Relaxed structures from a DFT study of Cl on N's site in Al7BN8 (Cm)

They can include metastable forms and reference structures, such as a clean host or a free molecule. Learned potentials proposed many of the starting structures, and made any amorphous part.

A periodic cell (Al42B6ClN47), relaxed in HSE06:
96
Lattice="9.7657 0 0.0055 4.8829 -9.1373 0.0027 -0.0177 0 -10.5579" pbc="T T T"
Al 4.881 -3.052 -10.552
Al 5.02 -6.081 -10.543
Al 9.763 -6.1 -10.549
N 12.904 -6.142 -10.507
Al 9.903 -3.071 -10.54
N 8.021 -3.009 -10.51
N 3.136 -0.007 -10.525
Al 9.683 -0.007 -10.481
N 10.38 -7.601 -9.654
N 5.496 -1.551 -9.657
Al 7.41 -7.653 -9.629
Al 12.267 -7.713 -9.63
N 5.53 -7.617 -9.636
Al 2.491 -4.631 -9.633
N 10.37 -4.608 -9.617
N 5.488 -4.544 -9.62
Al 7.375 -4.52 -9.629
Al 2.528 -1.499 -9.631
N 10.413 -1.535 -9.632
Al 7.383 -1.438 -9.633
Al 4.655 -7.426 -8.03
Al 9.537 -1.725 -8.027
Al 9.991 -7.59 -7.853
Al 5.109 -1.563 -7.856
N 8.045 -7.796 -7.76
N 3.013 -4.611 -7.786
Al 4.927 -4.589 -7.843
Al 9.811 -4.562 -7.84
N 7.898 -4.539 -7.781
N 3.163 -1.356 -7.763
N 12.629 -7.234 -7.708
N 7.744 -1.915 -7.712
Al 7.472 -0.006 -7.189
Al 7.369 -6.16 -6.971
N 5.51 -6.147 -7.011
N 10.549 -6.022 -6.957
B 7.282 -3.172 -6.952
N 5.667 -3.132 -6.959
Al 2.485 -2.99 -6.975
N 10.392 -3.004 -7.008
Cl 0.775 -0.008 -6.984
B 3.062 -0.006 -6.996
N 5.599 -0.007 -7.005
B 12.166 -5.98 -6.948
N 12.73 -6.038 -5.364
N 7.848 -3.113 -5.367
N 3.112 -0.007 -5.431
Al 4.86 -6.104 -5.277
Al 9.743 -3.047 -5.274
Al 5.012 -0.007 -5.262
N 7.929 -0.007 -5.305
N 7.979 -6.111 -5.236
Al 9.853 -6.07 -5.231
Al 4.97 -3.083 -5.234
N 3.096 -3.041 -5.24
Al 9.692 -0.008 -4.927
Al 7.405 -7.606 -4.353
N 10.367 -7.614 -4.35
Al 12.227 -7.609 -4.401
Al 2.522 -1.546 -4.356
N 5.484 -1.538 -4.354
Al 7.344 -1.542 -4.404
N 5.509 -7.598 -4.322
N 5.475 -4.622 -4.337
Al 7.356 -4.628 -4.326
Al 2.473 -4.522 -4.328
N 10.358 -4.53 -4.334
N 10.393 -1.554 -4.319
N 12.814 -7.73 -2.587
Al 9.836 -7.607 -2.571
Al 4.954 -4.56 -2.561
Al 9.837 -4.592 -2.558
Al 4.953 -1.545 -2.574
N 7.932 -1.422 -2.59
Al 4.964 -7.617 -2.523
N 7.921 -7.5 -2.509
N 7.92 -4.717 -2.485
N 3.037 -4.435 -2.488
N 3.038 -1.652 -2.511
Al 9.847 -1.535 -2.52
N 5.696 -0.007 -1.782
B 7.343 -0.006 -1.802
N 5.725 -6.084 -1.724
B 7.351 -6.083 -1.7
N 10.439 -6.101 -1.707
Al 12.28 -6.117 -1.683
B 2.468 -3.068 -1.703
N 5.556 -3.05 -1.711
N 10.608 -3.068 -1.722
Al 7.397 -3.034 -1.686
N 0.653 -0.007 -1.674
Al 2.494 -0.007 -1.68
N 7.83 -0.007 -0.34
N 7.88 -6.089 -0.111
N 2.997 -3.062 -0.114
Al 5.039 -0.008 0.001

A periodic cell (Al42B6ClN47, charge -1, net moment 1 μB), relaxed in HSE06:
96
Lattice="9.7657 0 0.0055 4.8829 -9.1373 0.0027 -0.0177 0 -10.5579" pbc="T T T"
Al 4.885 -3.054 -10.551
Al 5.021 -6.075 -10.543
Al 9.768 -6.099 -10.548
N 12.907 -6.15 -10.496
Al 9.903 -3.078 -10.54
N 8.023 -3.002 -10.499
Al 9.7 -0.007 -10.507
Al 7.415 -7.654 -9.677
N 10.394 -7.605 -9.666
Al 2.532 -1.499 -9.679
N 5.51 -1.547 -9.67
Al 12.28 -7.734 -9.627
N 5.53 -7.618 -9.645
Al 2.496 -4.641 -9.615
N 10.374 -4.611 -9.605
N 5.491 -4.542 -9.608
Al 7.38 -4.511 -9.611
N 10.413 -1.535 -9.642
Al 7.396 -1.418 -9.631
Al 4.668 -7.412 -8.034
Al 9.549 -1.74 -8.032
Al 10 -7.59 -7.869
Al 5.119 -1.563 -7.871
N 8.053 -7.789 -7.83
N 3.017 -4.61 -7.766
Al 4.932 -4.585 -7.832
Al 9.816 -4.568 -7.829
N 7.903 -4.541 -7.762
N 3.171 -1.364 -7.832
N 12.643 -7.232 -7.702
N 7.757 -1.919 -7.707
Al 7.478 -0.006 -7.194
B 3.101 -0.007 -7.088
Al 7.382 -6.185 -6.962
N 5.52 -6.144 -7.009
N 10.553 -6.029 -6.953
N 5.67 -3.124 -6.955
Al 2.497 -2.966 -6.966
N 10.402 -3.007 -7.007
Cl 0.747 -0.008 -6.992
N 5.611 -0.007 -7.019
B 12.178 -5.977 -6.937
B 7.294 -3.175 -6.94
N 3.134 -0.007 -5.584
N 12.737 -6.029 -5.36
N 7.854 -3.122 -5.364
Al 4.872 -6.104 -5.27
Al 9.755 -3.048 -5.268
Al 4.995 -0.008 -5.275
N 7.931 -0.008 -5.306
N 7.972 -6.155 -5.218
Al 9.843 -6.08 -5.225
Al 4.959 -3.073 -5.228
N 3.088 -2.997 -5.222
Al 9.697 -0.008 -4.914
N 10.37 -7.618 -4.352
Al 12.231 -7.608 -4.401
N 5.486 -1.534 -4.354
Al 7.347 -1.545 -4.403
Al 7.433 -7.711 -4.303
N 5.508 -7.593 -4.324
Al 7.363 -4.651 -4.322
N 5.479 -4.614 -4.338
Al 2.48 -4.501 -4.325
N 10.361 -4.538 -4.335
N 10.391 -1.56 -4.322
Al 2.55 -1.441 -4.307
N 12.82 -7.736 -2.588
Al 9.82 -7.604 -2.571
Al 4.957 -4.559 -2.559
Al 9.839 -4.594 -2.556
Al 4.936 -1.548 -2.574
N 7.939 -1.417 -2.592
Al 4.98 -7.611 -2.527
N 7.927 -4.681 -2.483
N 3.046 -4.471 -2.486
Al 9.863 -1.541 -2.525
N 7.922 -7.372 -2.437
N 3.038 -1.779 -2.441
Al 2.524 -0.007 -1.8
N 5.699 -0.007 -1.789
B 7.355 -0.007 -1.815
N 5.722 -6.07 -1.717
B 7.374 -6.062 -1.692
N 10.448 -6.103 -1.704
Al 12.287 -6.131 -1.68
B 2.491 -3.089 -1.694
N 10.605 -3.083 -1.714
N 5.565 -3.049 -1.707
Al 7.404 -3.021 -1.682
N 0.668 -0.007 -1.69
N 7.845 -0.007 -0.356
N 7.886 -6.06 -0.086
N 3.003 -3.092 -0.09
N 3.151 -0.008 -0.027
Al 5.033 -0.008 -0.016

A periodic cell (Al42B6ClN47, charge -2), relaxed in HSE06:
96
Lattice="9.7657 0 0.0055 4.8829 -9.1373 0.0027 -0.0177 0 -10.5579" pbc="T T T"
Al 4.877 -9.123 -10.508
N 7.983 -9.098 -10.468
Al 9.645 -6.094 -10.485
N 12.886 -6.06 -10.542
Al 4.851 -3.055 -10.536
N 7.991 -3.066 -10.506
Al 9.868 -3.02 -10.455
Al 4.992 0 -10.529
Al 7.36 -7.462 -9.772
N 5.457 -7.576 -9.664
N 10.449 -7.608 -9.726
Al 12.272 -7.573 -9.688
Al 2.445 -4.604 -9.617
Al 7.402 -4.615 -9.585
N 10.346 -4.581 -9.624
N 5.488 -4.544 -9.634
Al 7.345 -1.571 -9.617
N 5.457 -1.549 -9.633
Al 2.483 -1.484 -9.545
N 10.366 -1.459 -9.519
N 8.372 -6.459 -8.529
Al 9.908 -7.431 -7.967
Al 4.803 -7.599 -7.87
Al 9.663 -4.621 -7.878
Al 4.915 -4.54 -7.857
N 12.68 -7.39 -7.819
N 3.005 -4.727 -7.78
N 7.793 -1.605 -7.769
Al 4.966 -1.494 -7.829
N 7.789 -4.178 -7.717
N 3.094 -1.648 -7.709
Al 9.756 -1.463 -7.708
Cl 7.059 -8.368 -7.461
Al 7.355 -5.881 -7.069
Al 12.253 -9.066 -6.981
N 10.32 -9.023 -7.029
N 5.501 -6.064 -7.031
B 12.182 -6.06 -7.025
N 10.622 -6.026 -6.968
N 10.308 -3.118 -6.992
N 5.639 -3.005 -6.969
B 7.262 -2.952 -6.997
Al 2.381 -3.17 -6.92
B 2.382 -0.741 -6.542
N 12.746 -6.126 -5.352
Al 0.104 -0.142 -5.399
Al 4.87 -6.144 -5.306
N 7.989 -6.139 -5.329
Al 9.877 -6.113 -5.258
Al 9.711 -3.088 -5.256
N 7.821 -3.036 -5.348
Al 4.924 -0.031 -5.253
N 3.074 -3.121 -5.194
Al 4.954 -3.068 -5.237
N 3.065 -0.202 -5.191
N 7.935 -0.028 -5.222
N 5.496 -7.7 -4.455
Al 7.378 -7.669 -4.419
N 5.468 -4.634 -4.376
Al 7.349 -4.621 -4.409
Al 12.243 -7.668 -4.342
N 10.362 -7.646 -4.333
Al 2.46 -4.605 -4.324
N 10.345 -4.583 -4.32
Al 2.404 -1.671 -4.253
N 10.286 -1.616 -4.264
N 5.49 -1.544 -4.324
Al 7.361 -1.516 -4.32
Al 4.951 -7.675 -2.637
Al 9.811 -7.605 -2.561
N 7.892 -7.523 -2.579
N 7.89 -4.683 -2.59
Al 4.916 -4.571 -2.603
Al 4.933 -1.558 -2.56
N 12.793 -7.762 -2.499
Al 9.812 -4.59 -2.542
N 3.005 -4.451 -2.485
Al 9.79 -1.529 -2.507
N 7.882 -1.399 -2.46
N 3.009 -1.7 -2.431
N 5.655 -6.11 -1.822
B 7.306 -6.06 -1.819
N 10.389 -6.101 -1.678
Al 12.229 -6.104 -1.683
N 5.519 -3.077 -1.703
Al 7.362 -3.079 -1.676
N 10.564 -3.052 -1.663
B 2.433 -3.042 -1.651
N 0.652 -0.01 -1.688
Al 2.492 -0.006 -1.674
N 5.683 -0.02 -1.731
B 7.332 -0.031 -1.695
N 7.788 -6.034 -0.38
N 2.964 -3.035 -0.072
N 7.881 -0.023 -0.113
Al 5.008 -6.057 -0.028

A periodic cell (Al42B6ClN47, charge -4), relaxed in HSE06:
96
Lattice="9.7657 0 0.0055 4.8829 -9.1373 0.0027 -0.0177 0 -10.5579" pbc="T T T"
Al 9.732 -6.122 -10.537
N 12.842 -6.113 -10.508
Al 4.94 -6.044 -10.545
Al 9.822 -3.091 -10.541
Al 4.85 -3.013 -10.541
N 7.959 -3.022 -10.514
Al 9.704 0 -10.547
Al 7.307 -7.667 -9.766
Al 2.425 -1.468 -9.768
N 5.441 -7.579 -9.725
N 10.439 -7.614 -9.67
N 10.324 -1.557 -9.721
N 5.554 -1.521 -9.674
Al 12.328 -7.698 -9.59
N 10.334 -4.612 -9.612
Al 12.218 -4.627 -9.607
N 5.451 -4.522 -9.616
Al 7.335 -4.506 -9.61
Al 7.443 -1.437 -9.595
N 8.09 -7.64 -8.063
N 3.207 -1.489 -8.063
B 7.411 -9.135 -7.92
Al 4.799 -7.818 -7.934
Al 9.97 -7.602 -7.874
Al 5.088 -1.533 -7.877
Al 9.679 -1.319 -7.932
Al 4.922 -4.663 -7.844
N 3.009 -4.637 -7.769
N 7.894 -4.495 -7.765
Al 9.806 -4.472 -7.84
N 12.661 -7.28 -7.707
N 7.777 -1.856 -7.717
Al 12.337 -9.135 -7.073
N 5.533 -6.246 -7.046
Al 7.387 -6.194 -7.036
N 10.553 -5.994 -6.989
B 12.191 -6.006 -6.977
N 5.666 -3.143 -6.991
B 7.307 -3.127 -6.981
Al 2.504 -2.938 -7.038
N 10.416 -2.888 -7.041
N 10.375 -9.136 -6.894
Cl 7.199 -9.136 -6.127
N 12.759 -6.035 -5.379
N 7.876 -3.097 -5.384
N 7.98 -6.154 -5.254
Al 4.885 -6.144 -5.31
Al 9.867 -6.06 -5.258
Al 4.984 -3.074 -5.26
N 3.099 -2.979 -5.256
Al 9.768 -2.991 -5.308
Al -0.007 0.001 -5.297
N 12.777 -9.136 -5.224
Al 9.815 -9.136 -5.068
Al 12.262 -7.602 -4.368
N 5.475 -4.628 -4.37
Al 7.363 -4.615 -4.365
Al 2.48 -4.518 -4.366
N 10.358 -4.506 -4.367
Al 7.379 -1.532 -4.371
N 5.472 -7.608 -4.326
N 10.425 -7.536 -4.34
N 5.543 -1.598 -4.344
N 10.355 -1.527 -4.323
Al 7.361 -7.532 -4.142
Al 2.478 -1.603 -4.145
N 8.293 -9.135 -3.853
Al 9.724 -7.626 -2.608
Al 9.802 -4.593 -2.577
Al 4.919 -4.542 -2.58
Al 4.842 -1.509 -2.612
N 12.804 -7.733 -2.546
Al 4.947 -7.618 -2.544
N 7.891 -4.608 -2.522
N 3.008 -4.525 -2.523
Al 9.831 -1.518 -2.541
N 7.923 -1.401 -2.549
N 7.841 -7.223 -2.36
N 2.959 -1.91 -2.364
Al 7.453 -9.135 -1.899
N 10.576 -9.136 -1.795
B 12.218 -9.135 -1.785
N 5.582 -9.136 -1.734
N 10.387 -6.112 -1.713
Al 12.227 -6.145 -1.681
N 5.655 -6.031 -1.719
B 2.437 -3.132 -1.652
N 10.539 -3.104 -1.715
N 5.504 -3.022 -1.718
Al 7.344 -2.989 -1.686
B 7.32 -6.001 -1.649
N 12.733 -9.136 -0.321
N 8.056 -9.136 -0.129
N 7.842 -6.014 -0.102
N 2.961 -3.119 -0.104
Al 9.934 -9.136 -0.02

A periodic cell (Al42B6ClN47, charge -3, net moment 1 μB), relaxed in HSE06:
96
Lattice="9.7657 0 0.0055 4.8829 -9.1373 0.0027 -0.0177 0 -10.5579" pbc="T T T"
Al 9.72 -6.113 -10.545
N 12.844 -6.079 -10.527
Al 4.946 -6.039 -10.549
N 7.961 -3.056 -10.532
Al 9.828 -3.097 -10.547
Al 4.837 -3.022 -10.549
Al 7.303 -7.661 -9.776
Al 2.421 -1.474 -9.778
N 5.433 -7.58 -9.728
N 10.42 -7.607 -9.671
N 10.317 -1.557 -9.726
N 5.535 -1.528 -9.674
Al 12.286 -7.605 -9.641
Al 2.448 -4.61 -9.617
N 10.334 -4.614 -9.614
N 5.451 -4.521 -9.617
Al 7.331 -4.524 -9.614
Al 7.401 -1.531 -9.647
N 8.069 -7.64 -8.066
N 3.186 -1.489 -8.066
B 7.384 -9.134 -7.913
Al 4.86 -7.828 -7.924
Al 9.94 -7.607 -7.874
Al 5.057 -1.526 -7.876
Al 9.738 -1.313 -7.925
N 12.678 -7.39 -7.762
N 3.009 -4.674 -7.773
Al 4.926 -4.66 -7.848
N 7.893 -4.458 -7.769
Al 9.81 -4.474 -7.844
N 7.793 -1.747 -7.771
Al 12.304 -9.136 -6.965
N 5.537 -6.243 -7.05
Al 7.39 -6.178 -7.038
B 12.189 -6.051 -6.998
N 10.563 -6.016 -7.004
N 5.676 -3.12 -7.006
B 7.305 -3.082 -7.003
Al 2.507 -2.954 -7.04
N 10.421 -2.891 -7.045
N 10.366 -9.135 -6.885
Cl 7.189 -9.136 -6.118
N 12.759 -6.065 -5.404
N 7.875 -3.067 -5.408
Al 4.886 -9.135 -5.26
Al 4.888 -6.147 -5.314
N 7.989 -6.15 -5.263
Al 9.877 -6.07 -5.262
Al 4.994 -3.064 -5.265
N 3.107 -2.983 -5.266
Al 9.77 -2.988 -5.31
N 7.904 0.001 -5.173
Al 9.808 -9.136 -5.051
N 5.479 -4.626 -4.388
Al 7.368 -4.606 -4.386
Al 2.486 -4.527 -4.388
N 10.362 -4.509 -4.385
N 5.472 -7.601 -4.316
Al 12.265 -7.601 -4.328
N 10.431 -7.538 -4.327
N 5.549 -1.595 -4.331
Al 7.382 -1.533 -4.33
N 10.355 -1.533 -4.314
Al 7.367 -7.525 -4.143
Al 2.483 -1.608 -4.146
N 8.294 -9.135 -3.851
Al 9.728 -7.624 -2.597
Al 9.807 -4.593 -2.593
Al 4.924 -4.542 -2.596
Al 4.845 -1.51 -2.602
N 12.808 -7.746 -2.494
Al 4.954 -7.612 -2.535
N 7.897 -4.607 -2.544
N 3.014 -4.527 -2.546
Al 9.837 -1.523 -2.533
N 7.926 -1.388 -2.496
N 7.844 -7.226 -2.36
N 2.962 -1.909 -2.365
Al 7.453 -9.135 -1.906
N 10.588 -9.136 -1.767
N 5.582 -9.136 -1.735
B 12.213 -9.135 -1.731
N 10.386 -6.106 -1.714
Al 12.224 -6.125 -1.695
N 5.659 -6.027 -1.722
B 7.315 -6.005 -1.657
B 2.431 -3.128 -1.66
N 10.542 -3.109 -1.719
N 5.503 -3.027 -1.719
Al 7.341 -3.01 -1.699
N 12.745 -9.136 -0.185
N 8.042 -9.136 -0.129
N 7.837 -6.017 -0.108
N 2.955 -3.117 -0.111
Al 9.909 -9.136 -0.013
Al 9.757 0 -0.001

A periodic cell (Al42B6ClN47, charge +1, net moment 1 μB), relaxed in HSE06:
96
Lattice="9.7657 0 0.0055 4.8829 -9.1373 0.0027 -0.0177 0 -10.5579" pbc="T T T"
N 12.911 -6.113 -10.524
N 8.028 -3.025 -10.527
N 3.129 -0.001 -10.534
Al 9.718 -0.001 -10.524
N 10.373 -7.591 -9.658
Al 12.245 -7.642 -9.669
N 5.49 -1.548 -9.662
Al 7.362 -1.496 -9.673
N 5.514 -7.615 -9.647
Al 7.405 -7.649 -9.641
Al 2.497 -4.613 -9.645
N 10.377 -4.602 -9.625
N 5.495 -4.537 -9.627
Al 7.381 -4.526 -9.642
Al 2.523 -1.492 -9.643
N 10.398 -1.525 -9.644
Al 4.711 -7.342 -8.033
Al 9.593 -1.796 -8.032
Al 9.963 -7.596 -7.864
Al 4.949 -4.554 -7.851
Al 5.081 -1.543 -7.867
N 8.028 -7.789 -7.77
N 12.672 -7.32 -7.757
N 3.032 -4.643 -7.796
Al 9.833 -4.586 -7.848
N 7.917 -4.495 -7.792
N 7.788 -1.818 -7.761
N 3.146 -1.35 -7.772
Al 7.44 0 -7.091
N 5.536 -6.1 -7.006
Al 7.39 -6.129 -6.977
N 10.575 -6.052 -6.974
B 12.184 -6.019 -6.965
N 5.692 -3.088 -6.976
B 7.301 -3.12 -6.968
Al 2.506 -3.009 -6.981
N 10.418 -3.037 -7.005
Cl 0.702 -0.002 -7.021
B 3.054 -0.001 -7.002
N 5.586 0 -7.002
N 12.741 -6.06 -5.386
N 7.858 -3.079 -5.389
N 3.094 -0.001 -5.448
Al 4.871 -6.091 -5.277
N 3.115 -3.039 -5.253
Al 9.754 -3.047 -5.275
Al 4.997 -0.001 -5.256
N 7.931 -0.001 -5.27
N 7.998 -6.099 -5.249
Al 9.872 -6.073 -5.239
Al 4.989 -3.066 -5.241
Al 9.703 -0.001 -4.927
Al 7.411 -7.592 -4.364
Al 12.23 -7.607 -4.374
N 5.489 -4.607 -4.351
Al 2.527 -1.547 -4.367
N 5.487 -1.525 -4.35
Al 7.347 -1.532 -4.376
N 5.515 -7.587 -4.334
N 10.371 -7.614 -4.347
Al 7.37 -4.614 -4.346
Al 2.487 -4.524 -4.349
N 10.372 -4.531 -4.349
N 10.397 -1.552 -4.331
N 12.82 -7.731 -2.558
Al 9.842 -7.601 -2.568
Al 9.845 -4.59 -2.574
Al 4.962 -4.55 -2.576
Al 4.959 -1.538 -2.571
N 7.938 -1.408 -2.56
Al 4.972 -7.605 -2.535
N 7.927 -7.493 -2.517
N 7.929 -4.71 -2.504
N 3.046 -4.429 -2.507
N 3.043 -1.647 -2.52
Al 9.855 -1.534 -2.533
N 5.711 -0.001 -1.766
B 7.348 -0.001 -1.77
N 5.732 -6.075 -1.74
B 7.355 -6.082 -1.718
N 10.444 -6.093 -1.712
Al 12.283 -6.095 -1.697
B 2.472 -3.057 -1.722
N 10.615 -3.063 -1.737
N 5.561 -3.045 -1.715
Al 7.4 -3.044 -1.7
N 0.662 -0.001 -1.698
Al 2.503 -0.001 -1.697
N 7.851 -0.001 -0.257
N 7.877 -6.089 -0.119
N 2.995 -3.05 -0.121
Al 5.045 -6.066 -0.006
Al 9.775 -6.09 -0.003
Al 4.893 -3.05 -0.006
Al 9.928 -3.073 -0.004
Al 5.028 -0.001 0

A periodic cell (Al42B6ClN47, charge +2), relaxed in DD-RSH-CAM:
96
Lattice="9.7657 0 0.0055 4.8829 -9.1373 0.0027 -0.0177 0 -10.5579" pbc="T T T"
N 12.906 -6.089 -10.53
N 8.023 -3.049 -10.533
N 3.11 -0.001 -10.534
Al 4.985 -0.001 -10.548
N 10.353 -7.588 -9.655
Al 12.207 -7.581 -9.703
Al 7.324 -1.557 -9.707
N 5.47 -1.55 -9.658
Al 7.388 -7.651 -9.643
N 5.49 -7.619 -9.647
Al 2.488 -4.603 -9.647
N 10.37 -4.6 -9.623
N 5.488 -4.538 -9.625
Al 7.371 -4.536 -9.644
Al 2.506 -1.488 -9.645
N 10.374 -1.519 -9.645
Al 4.735 -7.288 -8.035
Al 9.618 -1.85 -8.033
Al 9.936 -7.606 -7.864
Al 5.054 -1.532 -7.867
N 8.01 -7.786 -7.77
N 12.701 -7.458 -7.822
N 3.036 -4.681 -7.795
Al 9.842 -4.606 -7.847
Al 4.959 -4.532 -7.85
N 7.92 -4.457 -7.792
N 7.818 -1.681 -7.825
N 3.129 -1.353 -7.772
N 5.542 -6.071 -7
Al 7.392 -6.11 -6.973
N 10.589 -6.082 -6.981
B 12.183 -6.053 -6.966
N 5.707 -3.056 -6.984
B 7.3 -3.085 -6.969
N 10.425 -3.066 -6.998
Al 2.51 -3.029 -6.976
Cl 0.637 -0.001 -7.042
B 3.038 0 -6.998
N 5.559 0 -6.984
Al 7.392 0 -6.978
N 12.74 -6.089 -5.402
N 7.858 -3.049 -5.405
N 3.072 -0.001 -5.449
Al 4.872 -6.087 -5.274
N 8.003 -6.094 -5.254
Al 9.754 -3.051 -5.271
N 3.12 -3.044 -5.257
Al 9.876 -6.084 -5.236
Al 4.993 -3.055 -5.239
Al 4.97 0 -5.235
N 7.926 -0.001 -5.212
Al 9.707 -0.001 -4.92
Al 7.402 -7.583 -4.366
N 5.489 -4.599 -4.359
Al 7.368 -4.608 -4.358
Al 2.486 -4.53 -4.361
N 10.372 -4.538 -4.356
Al 2.519 -1.555 -4.368
N 5.506 -7.583 -4.333
N 10.365 -7.618 -4.333
Al 12.221 -7.611 -4.334
N 10.389 -1.555 -4.331
N 5.482 -1.52 -4.336
Al 7.338 -1.528 -4.336
Al 9.838 -7.6 -2.555
Al 9.842 -4.593 -2.581
Al 4.959 -4.546 -2.583
Al 4.954 -1.538 -2.558
N 12.815 -7.737 -2.513
Al 4.969 -7.601 -2.536
N 7.921 -7.493 -2.519
N 7.925 -4.707 -2.517
N 3.043 -4.431 -2.519
N 3.038 -1.646 -2.522
Al 9.852 -1.538 -2.533
N 7.933 -1.402 -2.516
N 5.726 -6.073 -1.744
B 7.345 -6.085 -1.727
N 10.435 -6.09 -1.707
Al 12.272 -6.079 -1.696
B 2.462 -3.054 -1.73
Al 7.389 -3.059 -1.699
N 10.609 -3.064 -1.741
N 5.553 -3.048 -1.71
N 0.661 0 -1.712
Al 2.5 -0.001 -1.703
N 5.716 0 -1.736
B 7.341 0 -1.724
N 7.865 -6.093 -0.111
N 2.982 -3.045 -0.114
N 7.867 -0.001 -0.129
Al 5.04 -6.061 -0.014
Al 9.758 -6.085 -0.005
Al 4.875 -3.054 -0.008
Al 9.923 -3.078 -0.012
Al 9.762 0 0.003

A periodic cell (Al42B6ClN47), relaxed in DD-RSH-CAM:
96
Lattice="9.7657 0 0.0055 4.8829 -9.1373 0.0027 -0.0177 0 -10.5579" pbc="T T T"
Al 4.881 -3.052 -10.553
Al 5.018 -6.079 -10.544
Al 9.763 -6.101 -10.549
N 12.902 -6.139 -10.508
Al 9.901 -3.073 -10.541
N 8.019 -3.012 -10.51
N 3.133 -0.007 -10.526
Al 9.682 -0.007 -10.482
N 10.379 -7.602 -9.654
N 5.496 -1.551 -9.657
Al 7.407 -7.654 -9.632
Al 12.264 -7.71 -9.632
N 5.527 -7.613 -9.638
Al 2.491 -4.629 -9.632
N 10.37 -4.608 -9.618
N 5.488 -4.544 -9.621
Al 7.374 -4.521 -9.629
Al 2.525 -1.499 -9.633
N 10.409 -1.539 -9.633
Al 7.381 -1.44 -9.635
Al 4.657 -7.416 -8.031
Al 9.538 -1.735 -8.028
Al 9.991 -7.592 -7.855
Al 5.109 -1.561 -7.857
N 8.046 -7.796 -7.761
N 3.015 -4.609 -7.787
Al 4.929 -4.585 -7.843
Al 9.813 -4.567 -7.84
N 7.9 -4.541 -7.783
N 3.164 -1.355 -7.763
N 12.634 -7.235 -7.709
N 7.749 -1.914 -7.713
Al 7.468 -0.006 -7.183
Al 7.37 -6.159 -6.97
N 5.511 -6.141 -7.01
N 10.549 -6.026 -6.958
B 7.284 -3.167 -6.953
N 5.668 -3.128 -6.959
Al 2.487 -2.991 -6.974
N 10.393 -3.009 -7.007
Cl 0.764 -0.008 -6.983
B 3.064 -0.006 -6.996
N 5.598 -0.007 -7.003
B 12.167 -5.985 -6.95
N 12.732 -6.039 -5.361
N 7.849 -3.111 -5.365
N 3.115 -0.007 -5.432
Al 4.859 -6.103 -5.276
Al 9.742 -3.049 -5.273
Al 5.013 -0.007 -5.26
N 7.929 -0.007 -5.298
N 7.979 -6.111 -5.236
Al 9.854 -6.071 -5.231
Al 4.971 -3.081 -5.234
N 3.096 -3.041 -5.24
Al 9.69 -0.008 -4.923
Al 7.404 -7.605 -4.354
N 10.369 -7.614 -4.35
Al 12.228 -7.609 -4.398
Al 2.521 -1.547 -4.357
N 5.486 -1.538 -4.354
Al 7.345 -1.543 -4.4
N 5.508 -7.599 -4.322
N 5.476 -4.62 -4.338
Al 7.357 -4.628 -4.328
Al 2.474 -4.523 -4.331
N 10.359 -4.532 -4.336
N 10.391 -1.553 -4.318
N 12.815 -7.726 -2.585
Al 9.837 -7.607 -2.571
Al 4.954 -4.559 -2.562
Al 9.838 -4.594 -2.56
Al 4.955 -1.545 -2.575
N 7.932 -1.426 -2.588
Al 4.965 -7.617 -2.523
N 7.922 -7.503 -2.512
N 7.92 -4.715 -2.487
N 3.038 -4.436 -2.491
N 3.039 -1.649 -2.514
Al 9.847 -1.535 -2.52
N 5.693 -0.007 -1.78
B 7.342 -0.006 -1.796
N 5.723 -6.083 -1.724
B 7.35 -6.082 -1.701
N 10.439 -6.102 -1.708
Al 12.279 -6.115 -1.683
B 2.467 -3.069 -1.703
N 5.556 -3.05 -1.711
N 10.605 -3.069 -1.721
Al 7.396 -3.036 -1.686
N 0.654 -0.007 -1.676
Al 2.494 -0.007 -1.681
N 7.831 -0.006 -0.337
N 7.881 -6.09 -0.11
N 2.999 -3.061 -0.112
Al 5.036 -0.008 0.003
